Relaxed structures: K2HOCl

In K2HOCl, a fraction x of the K atoms was replaced by Na. Every composition used one cell of 10 atoms with 4 of these sites, and the atoms and the lattice relaxed.

K2HOCl (P21/m), relaxed in LDA (SIESTA):
{"group": "P2_1/m", "cell": {"a": 6.138, "b": 4.033, "c": 7.972, "beta": 107.83}, "sites": [["Cl", "2e", 0.3219, 0.25, 0.1978], ["H", "2e", 0.3692, 0.25, 0.7204], ["K", "2e", 0.2084, 0.75, 0.8902], ["K", "2e", 0.2199, 0.75, 0.4601], ["O", "2e", 0.2003, 0.25, 0.6741]]}

K3NaH2O2Cl2 (Pm), relaxed in PBEsol (our DFT code):
{"group": "Pm", "cell": {"a": 6.255, "b": 4.007, "c": 8.047, "beta": 106.26}, "sites": [["Cl", "1a", 0.3185, 0, 0.2092], ["Cl", "1b", 0.6887, 0.5, 0.8133], ["H", "1a", 0.3616, 0, 0.6917], ["H", "1b", 0.6499, 0.5, 0.2943], ["K", "1a", 0.7708, 0, 0.5442], ["K", "1a", 0.8029, 0, 0.1177], ["K", "1b", 0.2191, 0.5, 0.8879], ["Na", "1b", 0.1766, 0.5, 0.4613], ["O", "1a", 0.1997, 0, 0.6459], ["O", "1b", 0.8121, 0.5, 0.3346]]}

K3NaH2O2Cl2 (Pm), relaxed in LDA (SIESTA):
{"group": "Pm", "cell": {"a": 6.052, "b": 3.899, "c": 7.866, "beta": 106.78}, "sites": [["Cl", "1a", 0.321, 0, 0.2121], ["Cl", "1b", 0.6802, 0.5, 0.8083], ["H", "1a", 0.3733, 0, 0.6998], ["H", "1b", 0.6402, 0.5, 0.2906], ["K", "1a", 0.7723, 0, 0.5427], ["K", "1a", 0.7999, 0, 0.1156], ["K", "1b", 0.2132, 0.5, 0.8872], ["Na", "1b", 0.1859, 0.5, 0.4625], ["O", "1a", 0.2037, 0, 0.6485], ["O", "1b", 0.8105, 0.5, 0.3328]]}

KNaHOCl (Pm), relaxed in PBEsol (our DFT code):
{"group": "Pm", "cell": {"a": 6.244, "b": 3.81, "c": 7.851, "beta": 107.46}, "sites": [["Cl", "1a", 0.2939, 0, 0.1615], ["Cl", "1b", 0.6983, 0.5, 0.7769], ["H", "1a", 0.3605, 0, 0.7319], ["H", "1b", 0.6389, 0.5, 0.305], ["K", "1a", 0.7717, 0, 0.1003], ["K", "1b", 0.2333, 0.5, 0.4581], ["Na", "1a", 0.8287, 0, 0.5469], ["Na", "1b", 0.1756, 0.5, 0.8714], ["O", "1a", 0.1968, 0, 0.6954], ["O", "1b", 0.8024, 0.5, 0.3527]]}

KNaHOCl (Pm), relaxed in LDA (SIESTA):
{"group": "Pm", "cell": {"a": 6.019, "b": 3.721, "c": 7.695, "beta": 107.74}, "sites": [["Cl", "1a", 0.2988, 0, 0.1635], ["Cl", "1b", 0.6957, 0.5, 0.7785], ["H", "1a", 0.3732, 0, 0.7319], ["H", "1b", 0.624, 0.5, 0.2974], ["K", "1a", 0.7745, 0, 0.1024], ["K", "1b", 0.2321, 0.5, 0.4588], ["Na", "1a", 0.8217, 0, 0.5467], ["Na", "1b", 0.1835, 0.5, 0.8728], ["O", "1a", 0.201, 0, 0.6955], ["O", "1b", 0.7955, 0.5, 0.3525]]}

KNa3H2O2Cl2 (Pm), relaxed in PBEsol (our DFT code):
{"group": "Pm", "cell": {"a": 6.049, "b": 3.739, "c": 7.549, "beta": 106.4}, "sites": [["Cl", "1a", 0.3012, 0, 0.1904], ["Cl", "1b", 0.6943, 0.5, 0.8391], ["H", "1a", 0.3705, 0, 0.7231], ["H", "1b", 0.642, 0.5, 0.2605], ["K", "1a", 0.7627, 0, 0.545], ["Na", "1a", 0.8187, 0, 0.1218], ["Na", "1b", 0.1825, 0.5, 0.4559], ["Na", "1b", 0.2152, 0.5, 0.8843], ["O", "1a", 0.2033, 0, 0.6697], ["O", "1b", 0.8094, 0.5, 0.3101]]}

KNa3H2O2Cl2 (Pm), relaxed in LDA (SIESTA):
{"group": "Pm", "cell": {"a": 5.756, "b": 3.666, "c": 7.411, "beta": 105.44}, "sites": [["Cl", "1a", 0.305, 0, 0.1838], ["Cl", "1b", 0.697, 0.5, 0.8451], ["H", "1a", 0.3847, 0, 0.7284], ["H", "1b", 0.6282, 0.5, 0.2605], ["K", "1a", 0.7589, 0, 0.5466], ["Na", "1a", 0.8115, 0, 0.1256], ["Na", "1b", 0.1899, 0.5, 0.453], ["Na", "1b", 0.2095, 0.5, 0.8787], ["O", "1a", 0.2104, 0, 0.6645], ["O", "1b", 0.8048, 0.5, 0.3138]]}
